Relaxed surfaces of FeAsLa2TiN3 (P4/nmm)

Miller indices refer to the conventional cell with roughly a = 4.0 Å, c = 15.7 Å. A slab's termination, or an adsorbate's site, needn't be the most stable one. Unless it was free, the lattice is the bulk crystal's, which may come from another functional.

A (001) slab (4 As, 4 Fe, 8 La, 12 N and 4 Ti atoms, net moment 1.7 μB), relaxed in r2SCAN with the first 12 atoms held:
32
Lattice="5.6306 0 0 0 5.6721 0 0 0 29.901" pbc="T T F"
La 2.815 1.418 12.432
La 0 4.254 12.432
N 1.408 0 13.88
N 4.223 0 13.88
N 1.408 2.836 13.88
N 4.223 2.836 13.88
Ti 0 1.418 14.275
Ti 2.815 4.254 14.275
La 2.815 1.418 15.887
La 0 4.254 15.887
N 0 1.418 16.167
N 2.815 4.254 16.167
As 2.815 1.418 7.922
As 0 4.254 7.922
Fe 1.408 0 9.26
Fe 4.223 0 9.26
Fe 1.408 2.836 9.26
Fe 4.223 2.836 9.26
As 0 1.418 10.699
As 2.815 4.254 10.699
N 2.815 1.418 18.372
N 0 4.254 18.372
La 0 1.419 18.59
La 2.815 4.253 18.59
Ti 2.815 1.418 20.267
Ti 0 4.254 20.267
N 1.408 0 20.686
N 4.223 0 20.686
N 1.408 2.836 20.685
N 4.223 2.836 20.685
La 0 1.418 22.057
La 2.815 4.254 22.057

A (001) slab (4 As, 4 Fe, 8 La, 12 N and 4 Ti atoms), relaxed in r2SCAN:
32
Lattice="5.6306 0 0 0 5.6721 0 0 0 29.5327" pbc="T T F"
N 2.642 1.211 7.841
N 0.169 4.46 7.841
La 0.077 1.32 8.108
La 2.734 4.351 8.108
Ti 2.815 1.419 9.676
Ti 5.628 4.252 9.676
N 4.222 2.835 9.973
N 4.222 0 10.076
N 1.406 2.835 10.059
N 1.406 5.671 10.171
La 5.626 1.422 11.537
La 2.819 4.249 11.538
As 2.818 1.423 13.346
As 5.627 4.249 13.346
Fe 1.407 0 14.739
Fe 4.223 0 14.744
Fe 1.408 2.836 14.752
Fe 4.223 2.836 14.757
As 0.003 1.413 16.149
As 2.812 4.259 16.149
La 2.812 1.413 17.958
La 0.004 4.258 17.958
N 4.224 2.836 19.325
N 4.224 0 19.436
N 1.408 2.836 19.42
N 1.409 0 19.523
Ti 0.002 1.417 19.82
Ti 2.816 4.255 19.82
La 2.895 1.515 21.388
La 5.553 4.156 21.388
N 5.461 1.623 21.655
N 2.987 4.048 21.655

A (102) slab (12 As, 12 Fe, 24 La, 36 N and 12 Ti atoms, net moment 2 μB), relaxed in r2SCAN:
96
Lattice="7.9923 0 0 3.9375 17.9483 0 0 0 27.5918" pbc="T T F"
N 3.018 3.823 7.867
N 7.014 3.823 7.865
Ti 1.027 4.19 8.209
Ti 5.023 4.19 8.212
La 3.011 1.629 8.93
La 7.011 1.631 8.926
N 5.028 5.658 9.383
N 9.023 5.659 9.378
N 1.018 2.817 9.553
N 5.016 2.812 9.552
Fe 6.867 15.744 9.653
As 4.885 17.05 9.709
Fe 10.877 15.784 9.776
As 8.859 17.016 9.82
La 5.042 7.838 10.167
La 9.035 7.834 10.164
As 6.981 13.523 10.516
La 3.029 4.667 10.588
La 7.027 4.666 10.588
As 2.979 13.564 10.562
N 7.035 9.713 10.747
N 3.041 9.72 10.75
Fe 8.942 14.848 11.143
Fe 5.042 14.911 11.104
N 3.02 1.95 11.36
N 7.016 1.943 11.356
La 5.029 11.069 11.383
La 9.03 11.063 11.381
Ti 1.027 2.254 11.585
Ti 5.023 2.254 11.584
N 3.034 6.909 11.646
N 7.043 6.908 11.649
N 1.03 3.918 12.511
N 5.029 3.918 12.51
Ti 3.044 8.624 12.466
Ti 7.044 8.627 12.466
La 6.955 17.661 12.492
La 10.95 17.652 12.475
N 5.044 8.952 12.624
N 9.041 8.966 12.631
Fe 6.974 13.951 12.922
Fe 10.963 13.964 12.946
N 1.026 1.008 13.134
N 5.024 1.01 13.137
La 5.045 6.199 13.58
La 9.039 6.202 13.581
As 4.992 15.23 13.585
As 8.963 15.226 13.585
La 7.033 2.85 14.011
La 3.035 2.853 14.012
As 3.055 11.774 14.007
As 7.026 11.77 14.007
N 3.056 8.042 14.455
N 7.054 8.043 14.457
Fe 9.047 13.036 14.646
Fe 5.043 13.049 14.67
N 3.036 0.099 14.967
N 7.032 0.086 14.961
Ti 1.037 0.424 15.126
Ti 5.037 0.427 15.126
N 3.051 5.133 15.082
N 7.05 5.134 15.081
La 5.063 9.338 15.1
La 9.06 9.348 15.117
N 1.037 2.143 15.943
N 5.046 2.143 15.946
Ti 3.057 6.798 16.008
Ti 7.053 6.797 16.007
N 5.06 7.102 16.232
N 9.056 7.108 16.236
La 6.989 15.931 16.208
La 10.98 15.936 16.211
Fe 3.075 12.152 16.449
Fe 6.976 12.089 16.487
N 4.982 17.287 16.845
N 8.977 17.28 16.842
La 1.053 4.385 17.004
La 5.051 4.385 17.004
As 9.039 13.436 17.03
As 5.037 13.477 17.076
La 3.038 1.213 17.424
La 7.038 1.217 17.428
As 3.159 9.983 17.772
Fe 9.133 11.216 17.816
As 7.133 9.95 17.883
Fe 5.151 11.255 17.939
N 3.064 6.239 18.04
N 7.062 6.235 18.039
N 3.052 3.393 18.209
N 7.05 3.393 18.214
La 5.069 7.422 18.662
La 9.061 7.42 18.666
Ti 3.057 4.862 19.38
Ti 7.053 4.861 19.383
N 5.062 5.228 19.725
N 9.059 5.229 19.727

A (103) slab (16 As, 16 Fe, 32 La, 48 N and 16 Ti atoms, net moment 2 μB), relaxed in r2SCAN:
128
Lattice="7.9923 0 0 -0.088 20.0495 0 0 0 28.4883" pbc="T T F"
N 3.048 0.858 7.919
N 7.039 0.731 8.16
La 3.039 3.385 8.23
La 0.825 6.858 8.224
Ti 1.033 0.965 8.52
Ti 5.077 0.991 8.522
La 2.963 18.416 8.934
La 6.946 18.424 8.929
N 2.81 8.453 9.02
N 7.282 8.458 9.018
Fe 2.898 14.616 9.015
Fe 6.901 14.613 9.062
As 0.903 15.892 9.254
As 4.9 15.861 9.327
N 2.738 5.39 9.387
La 5.018 9.392 9.397
As 3.023 12.256 9.362
As 6.958 12.264 9.424
N 4.782 2.517 9.633
N 7.28 5.548 9.582
N 1.309 2.425 9.682
N 1.004 19.545 9.665
N 4.915 19.606 9.702
La 1.069 9.772 10.005
Fe 1.065 13.504 10.149
Fe 4.973 13.453 10.213
Ti 3.025 7.039 10.369
Ti 7.021 7.114 10.525
N 5.014 7.427 10.669
N 1.073 7.381 10.819
La 5.146 4.609 11.001
La 3.063 1.161 11.131
La 7.067 1.207 11.078
La 1.01 4.576 11.091
N 2.966 18.463 11.344
N 6.963 18.454 11.292
Ti 0.961 18.708 11.648
Ti 4.977 18.694 11.657
Fe 6.918 12.228 11.846
Fe 2.982 12.27 11.815
La 2.966 16.04 12.075
La 6.964 16.027 12.078
N 3.106 6.09 12.284
N 7.007 6.213 12.403
N 6.972 3.177 12.475
As 7.027 9.926 12.603
As 3.024 9.98 12.622
As 0.972 13.401 12.626
N 0.978 0.247 12.682
N 3.127 3.032 12.679
As 4.966 13.423 12.661
N 5.133 0.183 12.765
N 4.986 17.229 12.927
N 0.962 17.282 12.976
La 1.082 7.329 13.186
La 5.012 7.362 13.168
Fe 1.013 11.097 13.438
Fe 5.036 11.096 13.408
Ti 3.085 4.659 13.645
Ti 7.041 4.691 13.659
N 1.068 4.917 13.914
N 5.065 4.944 13.977
La 5.058 2.208 14.244
La 2.993 18.776 14.244
La 6.962 18.796 14.204
La 1.089 2.188 14.285
N 2.986 16.04 14.511
N 6.983 16.068 14.574
Ti 1.01 16.293 14.829
Ti 4.966 16.325 14.843
Fe 3.015 9.888 15.08
Fe 7.038 9.888 15.05
La 3.039 13.622 15.32
La 6.969 13.655 15.302
N 7.089 3.702 15.512
N 3.065 3.755 15.561
N 3.006 0.751 15.723
N 7.16 0.687 15.806
As 3.085 7.561 15.827
N 4.924 17.953 15.81
As 7.079 7.584 15.862
As 5.027 11.005 15.866
As 1.024 11.058 15.886
N 1.079 17.807 16.013
N 1.044 14.771 16.085
N 4.945 14.894 16.205
La 5.084 4.944 16.414
La 1.087 4.958 16.411
Fe 1.133 8.756 16.642
Fe 5.069 8.715 16.673
Ti 3.074 2.29 16.832
Ti 7.09 2.277 16.84
N 5.085 2.521 17.145
N 1.088 2.53 17.196
La 7.041 16.408 17.397
La 0.984 19.777 17.41
La 4.988 19.823 17.358
La 2.904 16.376 17.487
N 6.978 13.604 17.669
N 3.037 13.557 17.819
Ti 1.03 13.87 17.964
Ti 5.026 13.945 18.12
Fe 3.078 7.531 18.276
Fe 6.986 7.48 18.339
La 6.982 11.213 18.483
N 3.136 1.378 18.786
N 7.047 1.439 18.823
N 6.742 18.559 18.806
N 0.771 15.436 18.906
N 3.269 18.468 18.856
As 1.093 8.721 19.064
As 5.028 8.728 19.126
La 3.033 11.593 19.091
N 5.313 15.594 19.101
As 3.151 5.123 19.162
As 7.148 5.092 19.235
Fe 1.149 6.371 19.426
Fe 5.153 6.369 19.473
N 0.769 12.527 19.471
N 5.241 12.531 19.469
La 1.105 2.56 19.559
La 5.088 2.568 19.554
Ti 2.974 19.993 19.967
Ti 7.018 20.019 19.969
N 1.1 0.204 20.328
La 7.226 14.126 20.265
La 5.012 17.599 20.258
N 5.091 0.077 20.57

A (101) slab (12 As, 12 Fe, 24 La, 36 N and 12 Ti atoms, net moment 2 μB), relaxed in r2SCAN:
96
Lattice="7.9923 0 0 -0.0293 16.5601 0 0 0 26.9643" pbc="T T F"
N 3.039 4.351 7.86
N 7.037 4.351 7.858
Ti 1.038 4.781 8.108
Ti 5.036 4.777 8.109
As 2.876 14.521 8.201
As 6.891 14.513 8.283
N 1.038 6.47 8.93
N 5.035 6.466 8.932
Fe 0.904 15.522 8.945
Fe 4.89 15.528 8.919
La 1.032 8.771 9.206
La 5.028 8.765 9.207
La 3.034 2.43 9.329
La 7.039 2.424 9.328
N 3.007 10.74 9.357
N 7.005 10.741 9.355
La 4.995 12.194 9.646
N 1.041 3.719 9.713
N 5.039 3.713 9.71
La 0.993 12.21 9.65
La 3.035 5.767 10.32
La 7.032 5.766 10.321
Fe 3.045 15.301 10.514
Fe 6.989 15.343 10.582
N 3.023 8.198 10.853
N 7.02 8.198 10.852
As 1.03 0.167 10.984
As 5.038 0.203 10.951
Ti 3.022 10.056 11.266
Ti 7.019 10.055 11.267
N 1.019 10.423 11.357
N 5.015 10.422 11.357
N 3.044 3.277 11.668
N 7.041 3.278 11.669
Ti 1.046 3.637 11.822
Ti 5.041 3.635 11.819
As 6.974 13.484 12.128
As 2.991 13.492 12.166
N 1.046 5.468 12.357
N 5.04 5.466 12.354
Fe 4.978 14.871 12.527
Fe 0.954 14.857 12.566
La 1.039 7.935 12.901
La 5.033 7.938 12.902
La 3.054 1.365 13.283
La 7.05 1.375 13.284
N 3.029 9.924 13.343
N 7.023 9.922 13.341
N 1.057 2.781 13.623
N 5.051 2.779 13.621
La 1.03 11.328 13.681
La 5.026 11.338 13.682
La 3.047 4.765 14.063
La 7.041 4.768 14.063
Fe 3.073 14.392 14.438
Fe 7.097 14.406 14.398
N 3.04 7.237 14.61
N 7.034 7.235 14.607
As 1.076 15.779 14.837
As 5.06 15.771 14.799
Ti 3.039 9.068 15.145
Ti 7.034 9.066 15.142
N 1.039 9.425 15.295
N 5.037 9.426 15.297
N 3.065 2.281 15.607
N 7.061 2.28 15.607
Ti 1.062 2.648 15.698
Ti 5.059 2.647 15.698
As 3.042 12.5 16.014
As 7.05 12.536 15.98
N 1.061 4.505 16.113
N 5.057 4.505 16.111
Fe 1.062 13.92 16.383
Fe 5.006 13.962 16.45
La 1.048 6.937 16.644
La 5.045 6.936 16.644
La 3.086 0.509 17.318
La 7.087 0.493 17.314
N 3.041 8.99 17.254
N 7.039 8.984 17.251
N 1.075 1.962 17.609
N 5.074 1.963 17.607
La 1.041 10.279 17.636
La 5.047 10.273 17.636
La 3.052 3.938 17.757
La 7.048 3.932 17.758
N 3.046 6.237 18.033
N 7.042 6.233 18.035
Fe 3.161 13.735 18.045
Fe 7.147 13.741 18.02
As 1.16 14.75 18.681
As 5.175 14.742 18.763
Ti 3.045 7.926 18.855
Ti 7.042 7.922 18.856
N 1.043 8.352 19.106
N 5.041 8.352 19.104
